Relaxed structures: Fm-3m GeTe(100) on Cmme Pb2OClF(001)

4 cells of GeTe(100) on 2 of Pb2OClF(001), with [001] along [100]; the film is strained by +4.9% and −3.7% in the plane and +0.5% along its normal. The learned potential PET-MAD placed the film on the substrate, for up to three pairs of terminations. DFT then relaxed up to 6 Å on each side of the interface, with the rest of the substrate held and the rest of the film rigid, and the same atoms of each slab alone.

The interface (16 Cl, 16 F, 32 Ge, 16 O, 32 Pb and 32 Te atoms), relaxed in r2SCAN+rVV10:
144
Lattice="5.7265 0 0 0 12.4674 0 0 0 60.48" pbc="T T F"
F 4.326 6.215 7.451
F 1.463 12.449 7.451
Pb 2.742 1.283 8.846
Pb 2.991 4.951 8.846
Pb 5.606 7.517 8.846
Pb 0.128 11.185 8.846
Cl 0.001 3.12 8.974
Cl 2.865 9.353 8.974
O 4.295 0 10.038
O 1.431 6.234 10.038
O 1.432 0.002 10.199
O 4.295 6.236 10.199
Pb 5.677 1.301 11.413
Cl 2.869 3.129 11.387
Pb 0.049 4.931 11.413
Pb 2.814 7.535 11.413
Cl 0.006 9.363 11.387
Pb 2.912 11.165 11.413
F 1.432 0 13.034
F 4.295 0 13.034
F 1.432 6.234 13.034
F 4.295 6.234 13.034
Pb 2.863 1.303 14.629
Cl 0 3.117 14.621
Pb 2.863 4.931 14.629
Pb 0 7.536 14.629
Cl 2.863 9.35 14.621
Pb 0 11.165 14.629
O 1.432 0 15.901
O 4.295 0 15.901
O 1.432 6.234 15.901
O 4.295 6.234 15.901
Pb 0 1.303 17.173
Cl 2.863 3.117 17.18
Pb 0 4.931 17.173
Pb 2.863 7.536 17.173
Cl 0 9.35 17.18
Pb 2.863 11.165 17.173
F 1.432 0 18.768
F 4.295 0 18.768
F 1.432 6.234 18.768
F 4.295 6.234 18.768
Pb 2.863 1.303 20.363
Cl 0 3.117 20.356
Pb 2.863 4.931 20.363
Pb 0 7.536 20.363
Cl 2.863 9.35 20.356
Pb 0 11.165 20.363
O 1.432 0 21.635
O 4.295 0 21.635
O 1.432 6.234 21.635
O 4.295 6.234 21.635
Pb 0 1.303 22.907
Cl 2.863 3.117 22.915
Pb 0 4.931 22.907
Pb 2.863 7.536 22.907
Cl 0 9.35 22.915
Pb 2.863 11.165 22.907
F 1.432 0 24.503
F 4.295 0 24.503
F 1.432 6.234 24.503
F 4.295 6.234 24.503
Pb 2.862 1.29 26.104
Cl 0.034 3.099 26.137
Pb 2.886 4.928 26.106
Pb 5.725 7.522 26.111
Pb 5.7 11.162 26.108
Cl 2.829 9.325 26.16
O 1.412 0 27.355
O 1.45 6.224 27.36
O 4.311 6.218 27.449
O 4.274 12.453 27.446
Cl 2.828 3.121 28.548
Cl 0.026 9.365 28.537
Pb 0.015 1.305 28.639
Pb 0.046 4.923 28.664
Pb 2.836 7.525 28.657
Pb 2.801 11.163 28.668
F 1.428 0.04 30.067
F 1.257 6.384 30.058
Te 4.155 5.994 31.958
Te 4.272 12.232 31.969
Te 1.325 2.934 32.086
Te 1.386 9.181 32.102
Ge 1.383 0.163 32.223
Ge 4.108 3.244 32.213
Ge 1.312 6.415 32.217
Ge 4.306 9.484 32.222
Ge 4.209 0.17 35.013
Te 4.194 2.967 35.007
Ge 1.304 3.302 34.974
Ge 4.2 6.401 35.012
Te 4.238 9.199 35.013
Ge 1.391 9.538 34.976
Te 1.331 6.082 35.137
Te 1.372 12.319 35.142
Te 1.349 3.057 38.011
Te 4.213 6.173 38.011
Te 1.349 9.29 38.011
Te 4.213 12.407 38.011
Ge 1.334 0.215 38.121
Ge 4.198 3.332 38.121
Ge 1.334 6.449 38.121
Ge 4.198 9.566 38.121
Te 4.213 3.057 40.999
Te 1.349 6.173 40.999
Te 4.213 9.29 40.999
Te 1.349 12.407 40.999
Ge 4.198 0.215 41.109
Ge 1.334 3.332 41.109
Ge 4.198 6.449 41.109
Ge 1.334 9.566 41.109
Te 1.349 3.057 43.987
Te 4.213 6.173 43.987
Te 1.349 9.29 43.987
Te 4.213 12.407 43.987
Ge 1.334 0.215 44.097
Ge 4.198 3.332 44.097
Ge 1.334 6.449 44.097
Ge 4.198 9.566 44.097
Te 4.213 3.057 46.975
Te 1.349 6.173 46.975
Te 4.213 9.29 46.975
Te 1.349 12.407 46.975
Ge 4.198 0.215 47.084
Ge 1.334 3.332 47.084
Ge 4.198 6.449 47.084
Ge 1.334 9.566 47.084
Te 1.349 3.038 50.019
Te 4.213 6.155 50.019
Te 1.349 9.272 50.019
Te 4.213 12.389 50.019
Ge 1.322 0.198 50.159
Ge 4.185 3.315 50.159
Ge 1.322 6.432 50.159
Ge 4.185 9.549 50.159
Ge 4.173 0.294 52.811
Ge 1.31 3.411 52.811
Ge 4.173 6.528 52.811
Ge 1.31 9.645 52.811
Te 4.202 3.037 52.974
Te 1.339 6.154 52.974
Te 4.202 9.271 52.974
Te 1.339 12.388 52.974

The strained slab of Fm-3m GeTe(100) alone (32 Ge and 32 Te atoms), relaxed in r2SCAN+rVV10:
64
Lattice="5.7265 0 0 0 12.4674 0 0 0 34.56" pbc="T T F"
Te 1.354 2.885 6.846
Te 4.217 6.002 6.846
Te 1.354 9.118 6.846
Te 4.217 12.235 6.846
Ge 1.344 0.153 7.048
Ge 4.207 3.27 7.048
Ge 1.344 6.387 7.048
Ge 4.207 9.504 7.048
Ge 4.214 0.133 9.699
Ge 1.351 3.25 9.699
Ge 4.214 6.367 9.699
Ge 1.351 9.484 9.699
Te 4.221 2.93 9.811
Te 1.358 6.047 9.811
Te 4.221 9.164 9.811
Te 1.358 12.281 9.811
Te 1.358 3.043 12.784
Te 4.221 6.16 12.784
Te 1.358 9.276 12.784
Te 4.221 12.393 12.784
Ge 1.343 0.201 12.894
Ge 4.206 3.318 12.894
Ge 1.343 6.435 12.894
Ge 4.206 9.552 12.894
Te 4.221 3.043 15.772
Te 1.358 6.16 15.772
Te 4.221 9.276 15.772
Te 1.358 12.393 15.772
Ge 4.206 0.201 15.882
Ge 1.343 3.318 15.882
Ge 4.206 6.435 15.882
Ge 1.343 9.552 15.882
Te 1.358 3.043 18.76
Te 4.221 6.16 18.76
Te 1.358 9.276 18.76
Te 4.221 12.393 18.76
Ge 1.343 0.201 18.87
Ge 4.206 3.318 18.87
Ge 1.343 6.435 18.87
Ge 4.206 9.552 18.87
Te 4.221 3.043 21.748
Te 1.358 6.16 21.748
Te 4.221 9.276 21.748
Te 1.358 12.393 21.748
Ge 4.206 0.201 21.858
Ge 1.343 3.318 21.858
Ge 4.206 6.435 21.858
Ge 1.343 9.552 21.858
Te 1.358 3.024 24.792
Te 4.221 6.141 24.792
Te 1.358 9.258 24.792
Te 4.221 12.375 24.792
Ge 1.331 0.184 24.932
Ge 4.194 3.301 24.932
Ge 1.331 6.418 24.932
Ge 4.194 9.535 24.932
Ge 4.182 0.28 27.585
Ge 1.319 3.397 27.585
Ge 4.182 6.514 27.585
Ge 1.319 9.63 27.585
Te 4.21 3.023 27.748
Te 1.347 6.14 27.748
Te 4.21 9.257 27.748
Te 1.347 12.374 27.748
